Relaxed crystal structures

YIr2Si2 (I4/mmm), relaxed in PBEsol:
{"group": "I4/mmm", "cell": {"a": 4.037, "c": 9.906}, "sites": [["Y", "2a", 0, 0, 0], ["Ir", "4d", 0, 0.5, 0.25], ["Si", "4e", 0, 0, 0.3788]]}

Y2Ir3Si5 (Ibam), relaxed in r2SCAN:
{"group": "Ibam", "cell": {"a": 9.944, "b": 11.412, "c": 5.817}, "sites": [["Y", "8j", 0.2293, 0.3694, 0], ["Ir", "4a", 0, 0, 0.25], ["Ir", "8j", 0.1146, 0.6394, 0], ["Si", "4b", 0.5, 0, 0.25], ["Si", "8g", 0, 0.2268, 0.25], ["Si", "8j", 0.1547, 0.106, 0]]}

Y2Ir3Si5 (Ibam), relaxed in LDA:
{"group": "Ibam", "cell": {"a": 9.849, "b": 11.291, "c": 5.747}, "sites": [["Y", "8j", 0.2295, 0.3691, 0], ["Ir", "4a", 0, 0, 0.25], ["Ir", "8j", 0.1138, 0.6396, 0], ["Si", "4b", 0.5, 0, 0.25], ["Si", "8g", 0, 0.2257, 0.25], ["Si", "8j", 0.1561, 0.1054, 0]]}

ErIrSi (Pnma), relaxed in r2SCAN:
{"group": "Pnma", "cell": {"a": 6.773, "b": 4.192, "c": 7.372}, "sites": [["Er", "4c", 0.0017, 0.25, 0.188], ["Ir", "4c", 0.1569, 0.25, 0.566], ["Si", "4c", 0.2976, 0.25, 0.8891]]}

CeIrSi (P213), relaxed in r2SCAN:
{"group": "P2_13", "cell": {"a": 6.344}, "sites": [["Ce", "4a", 0.1179, 0.1179, 0.1179], ["Ir", "4a", 0.8182, 0.8182, 0.8182], ["Si", "4a", 0.4103, 0.4103, 0.4103]]}
